Relaxed structures from a DFT study of these cases:
- an O vacancy near the interface of amorphous Al2O3 on amorphous In3GaZn2O8
- an O vacancy with added 2 H near the interface of amorphous Al2O3 on amorphous In3GaZn2O8

They can include metastable forms and reference structures, such as a clean host or a free molecule. Learned potentials proposed many of the starting structures, and made any amorphous part.

A periodic cell (Al52Ga10H2In30O157Zn20, charge +2), relaxed in r2SCAN:
271
Lattice="11 0 0 0 11 0 0 0 26.1985" pbc="T T T"
O 7.535 9.48 0.245
O 0.334 10.064 0.201
In 8.233 3.524 0.42
In 2.56 3.765 0.645
O 5.538 7.159 0.6
Zn 6.932 0.244 0.81
Zn 3.59 0.357 0.772
O 9.22 5.194 1.009
Ga 5.735 5.279 1.049
In 3.47 7.466 1.087
O 1.321 7.729 1.146
In 9.39 9.108 1.086
O 5.987 3.2 1.158
O 3.86 5.229 1.418
In 0.094 6.027 1.423
Zn 0.058 2.449 1.616
O 9.193 2.249 1.72
O 3.277 9.685 1.728
O 3.305 2.056 1.908
Zn 1.341 9.709 1.948
O 1.036 4.013 2.27
O 5.862 0.13 2.44
O 9.456 7.5 2.423
O 0.873 0.808 2.545
O 8.866 10.528 2.577
Zn 8.462 5.745 2.717
In 5.34 2.139 2.809
O 6.527 5.649 2.763
O 3.954 7.282 3.154
Zn 4.141 5.214 3.41
Ga 10.345 0.117 3.492
Ga 2.349 1.546 3.454
Zn 8.894 2.752 3.541
O 0.584 6.537 3.639
O 0.259 9.458 3.633
In 4.307 9.478 3.552
O 7.18 1.996 3.945
O 9.458 4.532 4.025
Ga 10.208 7.761 4.131
In 7.284 10.718 4.143
O 4.719 3.552 4.227
O 6.17 8.945 4.213
O 3.574 0.399 4.27
In 0.661 4.464 4.332
Zn 2.336 7.149 4.284
O 10.064 1.514 4.613
In 6.423 6.912 4.577
O 2.669 5.317 4.828
O 1.785 2.594 4.865
O 8.552 7.151 5.033
O 2.996 8.732 5.224
Zn 1.219 9.492 5.357
In 6.363 2.896 5.643
O 8.846 10.174 5.589
O 6.86 5.013 5.701
O 10.862 8.135 5.92
Zn 4.338 0.523 6.04
O 6.378 0.518 5.991
In 3.211 3.871 6.115
In 8.973 5.054 6.058
O 5.232 7.005 6.328
O 0.115 4.845 6.354
In 9.165 1.059 6.469
Zn 1.228 1.566 6.474
O 4.565 2.389 6.63
O 8.203 2.992 6.766
O 1.332 10.652 6.842
In 8.871 8.444 6.854
Zn 0.422 6.6 7.059
In 3.92 8.315 7.139
Zn 5.885 5.508 7.334
O 10.697 1.781 7.584
O 4.325 10.36 7.641
O 2.156 2.872 7.676
O 9.395 6.494 7.666
O 1.82 7.808 7.881
In 6.45 10.803 8.01
O 4.213 4.747 8.104
O 7.221 8.802 8.1
Ga 0.967 9.52 8.208
O 8.366 0.601 8.393
In 4.014 2.607 8.702
O 10.215 9.257 8.849
O 5.965 1.774 8.906
In 7.819 2.817 8.858
O 6.885 4.853 8.942
In 0.415 3.076 8.959
Zn 8.667 5.673 9.24
O 4.395 8.124 9.303
O 9.544 3.937 9.677
Zn 2.369 7.569 9.798
O 1.825 9.743 9.848
In 3.953 10.206 9.875
In 6.598 8.268 10.032
O 3.223 1.184 10.055
In 4.913 5.215 10.059
In 9.319 0.115 10.153
O 6.066 10.333 10.247
O 1.81 3.698 10.357
Ga 10.207 8.101 10.353
O 10.827 1.493 10.489
O 8.557 7.234 10.464
O 0.605 6.968 10.595
Zn 1.448 0.494 10.669
O 4.65 3.287 10.762
Zn 6.041 1.626 10.878
O 8.038 1.764 10.857
O 3.265 6.329 11.042
O 6.061 6.507 11.211
Ga 2.997 2.71 11.535
O 9.894 9.529 11.587
In 9.469 3.026 11.725
In 1.494 5.308 11.663
O 3.754 9.588 12.02
Zn 7.907 6.318 12.117
In 4.505 7.528 12.288
O 2.061 1.272 12.376
O 7.982 4.45 12.605
O 10.85 4.37 12.573
O 6.299 8.655 12.577
O 5.4 1.309 12.657
Zn 5.558 10.434 12.745
O 2.806 4.069 12.827
O 9.933 1.54 13.343
Ga 9.942 8.861 13.325
Ga 0.768 1.379 13.637
O 8.705 7.449 13.568
In 2.425 9.475 13.595
O 0.641 8.21 13.712
Ga 5.668 2.572 13.941
O 3.401 7.593 14
Al 7.968 4.219 14.322
Al 0.12 4.255 14.291
Zn 3.851 4.163 14.37
In 7.163 8.555 14.487
O 7.453 2.563 14.638
O 1.181 10.846 14.571
O 6.352 10.44 14.661
O 0.889 2.778 14.796
O 1.273 5.452 14.773
O 9.339 9.858 14.829
O 9.542 4.625 15.074
Al 0.845 7.112 15.087
In 9.006 1.101 15.184
O 7.216 5.511 15.347
H 4.132 0.875 15.722
O 3.156 9.524 15.669
O 4.041 5.717 15.773
Al 3.673 7.728 15.824
O 5.639 7.692 15.84
O 10.289 7.264 15.92
O 4.931 1.349 16.028
Al 8.899 6.148 16.033
Al 5.72 5.926 16.233
O 2.883 3.516 16.266
Al 9.764 8.936 16.336
Al 1.788 10.495 16.265
Al 6.162 10.982 16.278
O 2.017 7.134 16.379
Al 2.226 5.253 16.458
Al 1.124 2.59 16.587
O 8.105 8.173 16.592
O 10.271 2.047 16.689
O 7.791 0.389 16.796
O 2.1 1.123 16.843
O 0.267 9.726 16.947
Al 4.216 2.715 17.034
O 0.528 4.277 17.101
Al 9.731 3.608 17.397
O 5.523 9.789 17.375
O 5.435 4.097 17.453
O 8.829 5.186 17.527
Al 6.495 8.2 17.474
O 7.883 2.905 17.758
O 3.97 7.748 17.842
O 6.496 6.294 17.89
H 4.815 4.62 18.007
Al 7.233 4.498 18.126
O 2.576 10.22 18.215
O 2.556 5.286 18.275
Al 7.841 1.253 18.363
Al 4.099 9.403 18.355
O 4.062 1.991 18.571
O 1.335 2.543 18.73
Al 0.815 9.594 18.688
Al 2.428 1.052 18.817
Al 2.704 6.95 18.823
Al 1.128 4.381 19.008
O 6.384 0.603 19.144
O 1.31 7.965 19.124
O 10.049 3.457 19.186
O 6.796 8.484 19.213
O 9.266 0.868 19.347
O 10.13 9.084 19.265
O 0.03 5.718 19.437
O 0.764 0.218 19.526
Al 10.797 1.861 19.546
Al 7.187 6.782 19.729
O 7.449 4.765 19.865
Al 10.649 7.415 19.889
Al 5.001 1.516 20.047
Al 9.417 5.021 19.964
O 8.906 6.793 19.992
O 4.502 9.361 20.125
Al 6.33 9.968 20.298
Al 9.434 10.34 20.262
O 3.249 0.841 20.497
O 3.405 6.761 20.456
O 1.855 4.277 20.816
O 5.879 6.373 20.858
O 5.875 2.823 20.978
O 7.924 10.2 21.052
O 0.408 1.919 21.25
Al 4.779 7.748 21.265
O 5.521 0.347 21.394
Al 6.073 4.625 21.355
Al 0.932 0.205 21.481
O 1.993 9.78 21.507
Al 3.727 10.405 21.536
O 9.799 4.643 21.638
Al 2.908 5.499 21.578
O 0.08 7.431 21.61
O 10.37 10.436 21.727
O 6.139 8.765 21.921
Al 1.353 3.112 22.06
O 4.319 4.581 22.185
Al 6.479 1.655 22.335
Al 1.628 8.155 22.369
Al 0.062 5.769 22.527
O 3.593 8.305 22.537
O 8.137 2.292 22.694
O 1.855 6.311 22.737
Al 7.499 9.572 22.657
O 7.14 4.861 22.829
O 2.731 2.435 22.999
Al 8.773 4.097 22.978
O 0.622 4.069 23.306
O 3.928 10.901 23.314
O 1.002 0.422 23.404
Al 10.399 10.005 23.426
O 6.961 0.079 23.544
Al 4.105 3.421 23.519
O 8.929 8.907 23.468
O 5.545 2.397 23.687
O 9.78 5.892 23.777
O 0.688 8.801 23.846
Al 2.62 0.887 23.882
O 4.951 6.436 24.03
Al 6.498 5.769 24.236
Al 4.095 7.909 24.184
Al 8.559 1.555 24.279
Al 9.199 7.386 24.426
Al 5.365 10.799 24.364
O 9.815 0.333 24.562
O 9.322 3.362 24.592
O 7.501 7.12 24.836
O 5.345 9.088 24.799
Al 0.055 3.86 24.949
O 3.978 3.4 25.3
O 2.77 8.042 25.319
Al 0.503 0.608 25.374
O 2.317 0.633 25.556
O 7.44 1.793 25.65
Al 5.661 2.596 25.593
O 6.552 4.605 25.569
Al 0.977 8.405 25.616
O 5.162 0.77 25.837
O 0.426 2.339 25.849
O 10.219 7.773 25.804
Al 6.509 8.22 25.826
O 0.998 4.963 25.954

A periodic cell (Al52Ga10H2In30O157Zn20, charge +4), relaxed in HSE06:
271
Lattice="11 0 0 0 11 0 0 0 26.1985" pbc="T T T"
O 0.322 10.024 0.2
O 7.531 9.441 0.261
In 8.237 3.506 0.389
O 5.417 7.108 0.365
In 2.565 3.711 0.607
Zn 3.627 0.305 0.731
Zn 6.928 0.224 0.76
O 9.19 5.175 0.979
Ga 5.704 5.271 0.971
O 6.042 3.227 1.105
In 3.425 7.42 1.089
O 1.299 7.677 1.14
In 9.387 9.075 1.069
O 3.845 5.182 1.382
In 0.078 5.971 1.4
Zn 0.071 2.399 1.587
O 9.206 2.233 1.672
O 3.275 9.636 1.708
O 3.318 2.017 1.872
Zn 1.339 9.693 1.93
O 1.034 3.967 2.259
O 5.857 0.131 2.396
O 9.455 7.465 2.382
O 0.873 0.767 2.53
O 8.862 10.493 2.555
In 5.371 2.136 2.724
O 6.493 5.707 2.671
Zn 8.436 5.726 2.688
O 3.953 7.229 3.125
Ga 2.356 1.509 3.414
Zn 4.107 5.138 3.366
Ga 10.335 0.082 3.465
Zn 8.901 2.707 3.496
In 4.269 9.433 3.53
O 0.56 6.476 3.615
O 0.24 9.42 3.604
O 7.176 1.97 3.896
O 9.432 4.497 3.998
Ga 10.2 7.718 4.074
In 7.262 10.693 4.082
O 4.707 3.476 4.176
Zn 2.321 7.067 4.231
O 6.128 8.933 4.184
O 3.515 0.318 4.251
In 0.631 4.415 4.31
In 6.377 6.891 4.52
O 10.058 1.474 4.589
O 1.777 2.541 4.835
O 2.652 5.243 4.806
O 8.504 7.11 4.956
O 2.946 8.655 5.177
Zn 1.183 9.44 5.327
In 6.353 2.858 5.579
O 6.828 4.963 5.647
O 8.799 10.17 5.552
O 6.37 0.519 5.941
O 10.798 8.092 5.875
Zn 4.34 0.5 5.971
In 8.927 5.01 6.011
In 3.19 3.778 6.059
O 0.061 4.792 6.333
O 5.227 6.954 6.287
In 9.128 1.044 6.424
Zn 1.193 1.501 6.428
O 4.577 2.354 6.615
In 8.805 8.389 6.718
O 8.157 2.957 6.753
O 1.295 10.591 6.814
Zn 0.334 6.56 7.023
In 3.86 8.235 7.038
Zn 5.862 5.431 7.285
O 10.668 1.727 7.545
O 2.152 2.812 7.645
O 9.294 6.457 7.619
O 4.341 10.286 7.553
O 1.732 7.764 7.842
O 7.191 8.838 7.946
In 6.425 10.821 7.937
O 4.189 4.671 8.077
Ga 0.892 9.474 8.171
O 8.319 0.6 8.373
In 4.016 2.544 8.668
In 7.797 2.789 8.84
In 0.403 3.074 8.843
O 10.16 9.244 8.871
O 5.953 1.714 8.981
O 6.837 4.829 8.954
O 4.339 8.01 9.142
Zn 8.652 5.62 9.245
O 9.54 3.861 9.627
In 6.493 8.105 9.709
In 3.88 10.12 9.682
Zn 2.236 7.538 9.753
O 1.789 9.703 9.785
In 9.32 0.015 10.045
O 3.274 1.103 9.985
In 4.774 5.24 9.992
O 5.953 10.092 10.255
O 10.839 1.363 10.397
O 1.696 3.683 10.358
O 8.448 7.232 10.431
Ga 10.098 8.095 10.378
O 0.478 6.944 10.598
Zn 1.527 0.481 10.667
O 4.621 3.311 10.778
O 8.034 1.763 10.883
Zn 6.017 1.803 10.969
O 3.147 6.324 10.977
O 5.954 6.566 11.12
Ga 2.96 2.828 11.544
In 9.707 2.71 11.624
In 1.297 5.304 11.645
O 9.829 9.535 11.588
O 3.576 9.463 11.943
Zn 7.682 6.756 12.231
In 4.42 7.513 12.2
Zn 5.451 10.312 12.229
O 2.097 1.38 12.322
H 7.024 4.306 12.403
O 10.656 4.252 12.522
O 5.443 1.156 12.705
O 2.814 4.229 12.747
O 6.091 8.622 12.848
O 7.673 4.803 12.904
O 10.11 1.534 13.42
Ga 9.887 8.997 13.38
O 8.548 7.733 13.642
In 2.37 9.283 13.605
Ga 0.952 1.399 13.72
O 0.532 8.247 13.818
O 3.409 7.345 13.985
Al 0.053 4.157 14.234
Zn 3.088 5.346 14.18
O 1.016 5.601 14.279
Ga 6.045 1.411 14.385
O 1.264 10.79 14.51
O 7.521 2.515 14.574
Al 7.969 4.222 14.585
In 7.014 8.8 14.662
O 1.101 2.876 14.781
O 9.373 10 14.881
Al 0.633 7.052 15.147
O 6.436 10.732 15.069
O 9.598 4.209 15.239
In 9.217 1.19 15.298
O 7.324 5.598 15.534
O 3.078 9.326 15.637
O 4.035 5.756 15.913
Al 3.643 7.635 15.929
O 10.14 7.361 16.037
O 5.608 7.686 15.961
H 3.161 1.279 16.051
O 5.182 1.651 16.066
Al 1.824 10.417 16.218
O 1.941 6.929 16.3
Al 5.736 5.838 16.434
Al 9.732 9.113 16.395
O 2.292 1.13 16.451
O 2.998 3.556 16.507
Al 8.602 6.559 16.51
Al 1.337 2.693 16.612
O 10.553 2.062 16.746
O 8.047 8.351 16.71
Al 2.387 5.227 16.821
Al 6.248 0.316 16.854
O 8.111 0.353 16.903
O 0.304 9.791 16.969
Al 4.519 2.937 17.139
O 0.698 4.399 17.064
Al 9.911 3.754 17.198
O 5.742 4.205 17.292
O 5.492 9.861 17.5
O 8.213 3.002 17.569
Al 6.394 8.272 17.562
O 8.979 5.293 17.659
O 6.709 6.415 17.912
O 3.892 7.784 17.916
Al 7.346 4.457 18.077
O 2.581 10.374 18.137
Al 8.107 1.431 18.301
Al 4.049 9.457 18.418
O 6.409 1.108 18.594
O 4.063 2.044 18.579
O 1.446 2.498 18.635
O 2.581 5.36 18.555
Al 0.855 9.65 18.716
Al 2.546 1.106 19.021
O 10.277 3.543 19.11
Al 1.107 4.398 19.107
Al 2.798 7.002 19.107
O 1.403 8.058 19.229
O 6.716 8.449 19.286
O 10.175 9.136 19.258
O 9.314 0.948 19.464
Al 10.881 1.889 19.488
O 0.09 5.809 19.483
O 0.82 0.25 19.565
Al 7.213 6.766 19.725
O 7.527 4.714 19.823
Al 5.15 1.542 19.93
Al 9.464 5.07 19.883
Al 10.665 7.473 19.93
O 8.927 6.838 19.98
O 4.455 9.442 20.14
Al 9.419 10.35 20.272
Al 6.25 9.691 20.493
O 3.384 0.806 20.569
O 3.513 6.747 20.703
O 1.841 4.243 20.869
O 5.993 6.312 20.917
O 5.926 2.837 20.954
O 7.944 9.953 21.008
O 5.889 0.388 21.106
O 0.425 1.935 21.219
Al 6.18 4.573 21.31
Al 0.854 0.221 21.512
O 1.865 9.768 21.492
Al 3.593 10.229 21.534
O 9.816 4.662 21.581
Al 2.898 5.42 21.667
O 0.05 7.459 21.656
Al 4.893 7.414 21.811
O 10.291 10.483 21.77
Al 1.326 3.09 22.099
O 6.107 8.744 22.06
Al 6.588 1.649 22.244
O 4.341 4.542 22.251
Al 1.591 8.147 22.403
Al 0.038 5.768 22.499
O 3.518 8.459 22.595
O 8.205 2.314 22.676
Al 7.559 9.548 22.68
O 7.17 4.832 22.82
O 1.826 6.304 22.758
O 2.702 2.406 23.008
Al 8.836 4.143 22.978
O 4.01 10.954 23.186
O 0.584 4.063 23.31
O 1.003 0.42 23.386
Al 10.39 9.988 23.449
O 7.027 0.075 23.485
Al 4.135 3.3 23.476
O 8.948 8.882 23.514
O 5.567 2.269 23.631
O 5.046 6.718 23.572
O 9.722 5.858 23.733
Al 2.644 0.833 23.829
O 0.69 8.812 23.875
Al 6.461 5.803 24.133
Al 4.073 8.07 24.23
Al 8.604 1.573 24.255
Al 5.417 10.905 24.287
Al 9.179 7.343 24.43
O 9.837 0.331 24.573
O 9.354 3.348 24.61
O 7.459 7.124 24.796
O 5.336 9.194 24.82
Al 0.085 3.803 24.957
O 3.993 3.346 25.253
O 2.753 7.993 25.333
Al 0.543 0.557 25.353
O 2.359 0.498 25.492
Al 5.688 2.603 25.543
O 6.422 4.632 25.455
O 7.453 1.805 25.601
Al 0.953 8.372 25.626
O 5.192 0.786 25.815
O 0.522 2.29 25.832
O 10.208 7.725 25.794
Al 6.489 8.244 25.788
O 1.003 4.914 25.959

A periodic cell (Al52Ga10H2In30O157Zn20, charge +4), relaxed in HSE06:
271
Lattice="11 0 0 0 11 0 0 0 26.1985" pbc="T T T"
O 0.316 10.033 0.211
O 7.532 9.447 0.263
In 8.237 3.498 0.395
O 5.421 7.119 0.367
In 2.565 3.71 0.623
Zn 3.618 0.302 0.728
Zn 6.911 0.219 0.757
O 9.193 5.164 0.991
Ga 5.708 5.281 0.97
O 6.044 3.23 1.107
In 3.426 7.424 1.092
O 1.297 7.686 1.145
In 9.386 9.076 1.073
O 3.85 5.185 1.385
In 0.073 5.984 1.409
Zn 0.071 2.392 1.602
O 9.206 2.223 1.678
O 3.276 9.639 1.716
O 3.322 2.009 1.881
Zn 1.34 9.69 1.936
O 1.046 3.947 2.277
O 5.856 0.126 2.403
O 9.46 7.46 2.386
O 0.878 0.758 2.541
O 8.866 10.482 2.57
In 5.375 2.133 2.724
O 6.492 5.707 2.678
Zn 8.436 5.719 2.696
O 3.949 7.23 3.129
Ga 2.36 1.503 3.424
Zn 4.115 5.137 3.369
Ga 10.341 0.072 3.473
Zn 8.905 2.698 3.501
In 4.271 9.428 3.536
O 0.564 6.468 3.619
O 0.245 9.411 3.616
O 7.181 1.96 3.899
O 9.436 4.488 4.005
Ga 10.205 7.711 4.08
In 7.265 10.682 4.087
O 4.714 3.473 4.177
Zn 2.322 7.061 4.239
O 6.132 8.922 4.185
O 3.502 0.301 4.269
In 0.637 4.405 4.316
In 6.384 6.885 4.532
O 10.067 1.468 4.594
O 2.658 5.237 4.812
O 1.786 2.53 4.853
O 8.513 7.101 4.963
O 2.949 8.645 5.194
Zn 1.189 9.436 5.336
In 6.359 2.851 5.575
O 8.802 10.159 5.567
O 6.836 4.955 5.659
O 6.356 0.493 5.934
O 10.809 8.078 5.886
Zn 4.339 0.486 5.981
In 8.936 4.996 6.018
In 3.193 3.772 6.065
O 0.072 4.775 6.34
O 5.228 6.943 6.295
In 9.154 1.032 6.43
Zn 1.208 1.49 6.448
O 4.586 2.349 6.61
O 8.162 2.936 6.75
In 8.818 8.372 6.728
O 1.284 10.576 6.833
Zn 0.342 6.541 7.032
In 3.857 8.219 7.054
Zn 5.865 5.423 7.296
O 10.681 1.74 7.556
O 9.305 6.434 7.629
O 4.335 10.28 7.584
O 2.174 2.794 7.666
O 1.735 7.734 7.867
O 7.186 8.798 7.94
In 6.439 10.783 7.92
O 4.189 4.669 8.088
Ga 0.897 9.439 8.178
O 8.331 0.571 8.362
In 4.052 2.532 8.659
In 7.802 2.762 8.831
In 0.423 3.075 8.863
O 10.169 9.204 8.878
O 5.967 1.665 8.968
O 6.84 4.805 8.959
O 4.323 7.979 9.147
Zn 8.654 5.59 9.249
O 9.537 3.829 9.63
In 6.471 8.06 9.699
In 3.897 10.105 9.714
Zn 2.234 7.499 9.786
O 1.801 9.688 9.791
O 3.263 1.124 10.035
In 4.763 5.222 10.012
In 9.305 10.977 10.044
O 5.993 10.061 10.24
O 10.824 1.335 10.405
O 1.716 3.649 10.397
O 8.437 7.203 10.424
Ga 10.108 8.038 10.377
Zn 1.487 0.437 10.648
O 0.493 6.899 10.639
O 4.671 3.27 10.733
O 8.046 1.715 10.884
Zn 6.045 1.772 10.962
O 3.154 6.302 11.044
O 5.913 6.556 11.143
Ga 2.996 2.676 11.466
In 9.698 2.697 11.615
O 9.784 9.494 11.572
In 1.404 5.262 11.752
O 3.666 9.461 11.888
Zn 7.655 6.754 12.216
Zn 5.563 10.237 12.209
O 2.08 1.261 12.348
H 6.897 4.342 12.254
In 4.397 7.45 12.329
O 10.696 4.203 12.505
O 5.486 1.088 12.693
O 2.995 4.061 12.715
O 7.625 4.733 12.742
O 6.149 8.539 12.872
Ga 9.885 8.95 13.351
O 10.116 1.516 13.456
In 2.398 9.486 13.5
Ga 0.94 1.414 13.74
O 8.604 7.624 13.657
O 0.611 8.35 13.679
O 3.329 7.663 14.05
Al 10.997 4.253 14.227
O 1.143 5.576 14.154
Ga 6.083 1.363 14.372
Al 7.859 4.225 14.443
O 7.559 2.496 14.529
Zn 2.946 4.214 14.515
O 1.424 10.886 14.638
In 7.074 8.739 14.688
O 1.09 2.945 14.762
Al 0.822 7.1 14.939
O 9.405 9.953 14.871
O 9.481 4.638 15.039
O 6.417 10.67 15.07
In 9.19 1.137 15.308
O 7.188 5.572 15.396
O 10.285 7.308 15.814
O 3.295 9.513 15.761
H 4.149 9.964 15.843
O 3.988 5.762 15.877
Al 3.672 7.59 15.879
O 5.602 7.683 15.948
O 5.243 1.634 16.04
Al 8.829 6.288 16.026
O 1.946 7.045 16.268
Al 9.818 8.971 16.338
O 2.973 3.599 16.38
Al 5.685 5.827 16.413
Al 1.851 10.557 16.378
O 8.124 8.211 16.6
O 10.439 2.215 16.657
Al 1.247 2.713 16.658
Al 2.333 5.337 16.816
Al 6.253 0.302 16.873
O 8.079 0.398 16.911
O 2.071 1.182 16.902
O 0.654 4.451 16.99
O 0.341 9.716 16.962
Al 4.505 2.904 17.06
O 5.716 4.181 17.216
Al 9.858 3.793 17.358
O 8.913 5.337 17.512
Al 6.495 8.202 17.526
O 5.5 9.81 17.459
O 8.154 3.04 17.634
O 3.882 7.736 17.923
Al 7.295 4.539 18.047
O 6.573 6.376 17.959
O 2.604 10.246 18.179
Al 8.054 1.461 18.334
Al 4.095 9.384 18.448
O 4.051 2.14 18.542
O 2.545 5.372 18.547
O 6.367 1.05 18.619
O 1.388 2.655 18.743
Al 0.871 9.623 18.736
Al 2.498 1.152 18.795
Al 2.801 7 19.137
O 10.189 3.567 19.161
Al 1.123 4.436 19.206
O 1.383 8.02 19.265
O 6.781 8.478 19.253
O 10.181 9.13 19.273
O 0.804 0.289 19.507
O 9.3 0.974 19.459
Al 10.862 1.927 19.542
O 0.038 5.799 19.489
Al 7.2 6.768 19.72
O 7.526 4.744 19.816
Al 5.08 1.557 19.913
Al 9.426 5.082 19.983
Al 10.651 7.471 19.956
O 8.909 6.842 20.05
O 4.495 9.389 20.162
Al 9.427 10.369 20.252
O 3.369 0.807 20.425
Al 6.279 9.705 20.485
O 3.499 6.746 20.734
O 5.908 2.846 20.94
O 1.822 4.306 20.945
O 5.977 6.328 20.92
O 7.948 10.028 21.013
O 5.823 0.391 21.121
O 0.415 1.948 21.251
Al 6.162 4.587 21.313
Al 0.877 0.232 21.468
O 1.896 9.79 21.461
Al 3.621 10.297 21.473
O 9.836 4.647 21.642
Al 2.909 5.452 21.749
O 0.081 7.44 21.675
O 10.319 10.482 21.739
Al 4.897 7.456 21.807
Al 1.322 3.1 22.132
O 6.15 8.748 22.054
Al 6.568 1.661 22.226
O 4.345 4.541 22.282
Al 1.618 8.166 22.409
Al 0.064 5.773 22.559
O 3.524 8.475 22.602
O 8.186 2.324 22.678
Al 7.582 9.568 22.679
O 7.166 4.843 22.82
O 1.845 6.332 22.84
O 2.705 2.391 23.001
Al 8.821 4.141 23.01
O 4.008 10.971 23.162
O 0.994 0.412 23.372
O 0.613 4.074 23.358
Al 10.422 10.017 23.428
O 7.04 0.089 23.492
Al 4.13 3.288 23.49
O 8.975 8.901 23.501
O 5.561 2.259 23.636
O 5.046 6.734 23.571
Al 2.631 0.815 23.821
O 9.727 5.865 23.767
O 0.707 8.831 23.876
Al 6.457 5.819 24.132
Al 8.574 1.55 24.246
Al 4.07 8.082 24.232
Al 5.412 10.922 24.273
Al 9.183 7.366 24.428
O 9.837 0.339 24.566
O 9.348 3.342 24.621
O 7.46 7.144 24.787
O 5.334 9.211 24.815
Al 0.074 3.804 24.988
O 3.988 3.339 25.265
O 2.757 8.011 25.346
Al 0.533 0.561 25.363
O 2.35 0.49 25.486
O 6.42 4.644 25.456
O 7.444 1.803 25.607
Al 5.684 2.601 25.552
Al 0.955 8.385 25.627
O 5.184 0.786 25.815
O 0.522 2.289 25.85
O 10.21 7.738 25.797
Al 6.486 8.257 25.781
O 0.998 4.915 25.989
